Relaxed point defects in BiAlO3 (R3c)

Each is one defect in a periodic cell, named by the atoms that it adds and removes. Nearby atoms may have rearranged, and its site needn't be the most stable one. Unless it was free, the lattice is the bulk crystal's, which may come from another functional.

One O vacancy (Al16Bi16O47), relaxed in r2SCAN+rVV10:
79
Lattice="5.3555 9.2759 0 0 -18.5519 0 0 6.184 -8.8486" pbc="T T T"
Bi 2.65 -7.75 -8.791
Bi 2.729 1.521 -8.814
Bi 5.341 6.191 -8.834
Al 2.683 -1.566 -8.058
Al 0.018 3.055 -8.07
Al 0.009 -6.206 -8.035
Al 2.682 7.728 -8.046
O 3.997 -2.576 -7.169
O 1.382 -6.991 -7.063
O 0.202 -4.572 -7.113
O 1.206 -2.165 -7.1
O 1.307 2.059 -7.126
O 3.874 2.511 -7.061
O 0.245 4.615 -7.116
O 3.972 6.769 -7.087
O 1.217 7.018 -7.125
O 2.835 9.317 -7.069
O 3.924 11.697 -7.098
O 2.941 0.016 -7.05
Bi 2.711 4.632 -6.654
Bi 2.598 -4.76 -6.647
Bi 0.009 0.02 -6.621
Bi 5.265 -0.293 -6.444
Al 0.01 -12.527 -5.953
Al 2.659 -7.754 -5.816
Al 0.018 -3.074 -5.838
Al 2.702 1.557 -5.815
O 2.561 -6.134 -4.857
O 4.093 -4.002 -4.88
O 1.486 -3.749 -4.904
O 1.406 0.571 -4.896
O 2.43 3.173 -4.904
O 4.081 5.194 -4.901
O 1.466 5.612 -4.885
O 5.156 7.768 -4.862
O 4.17 10.183 -4.883
O 1.402 -8.68 -4.796
O 4.154 1.026 -4.76
Bi 5.345 -6.195 -4.4
Bi 2.759 -1.571 -4.444
Bi 5.333 3.139 -4.412
Bi 2.71 7.745 -4.421
Al 2.698 -4.624 -3.628
Al 0.031 -0.011 -3.631
Al 2.665 4.654 -3.633
Al 0.03 -9.123 -3.531
O 1.209 -14.534 -2.665
O 1.25 -10.276 -2.732
O 3.871 -9.869 -2.67
O 1.207 -5.225 -2.663
O 2.88 -3.026 -2.692
O 1.311 -0.945 -2.657
O 3.941 -0.659 -2.712
O 0.214 1.605 -2.685
O 3.961 3.661 -2.702
O 2.9 6.252 -2.694
O 0.248 -7.629 -2.575
O 3.978 -5.579 -2.643
Bi 0.024 -12.362 -2.195
Bi 2.712 -7.698 -2.202
Bi 0.041 -3.097 -2.213
Bi 2.67 1.558 -2.194
Al 0.023 -15.447 -1.388
Al 2.689 -10.818 -1.428
Al 0.017 -6.163 -1.387
Al 2.698 -1.557 -1.429
O 1.408 -11.772 -0.484
O 2.448 -9.206 -0.5
O 4.097 -7.178 -0.471
O 1.42 -2.542 -0.476
O 4.173 -2.184 -0.464
O 2.542 0.039 -0.474
O 1.501 2.433 -0.477
O 5.138 4.711 -0.487
O 4.179 7.142 -0.463
O 1.524 -6.746 -0.422
O 5.216 -4.583 -0.43
O 4.082 2.152 -0.435
Bi 0.002 -0.035 -0.063
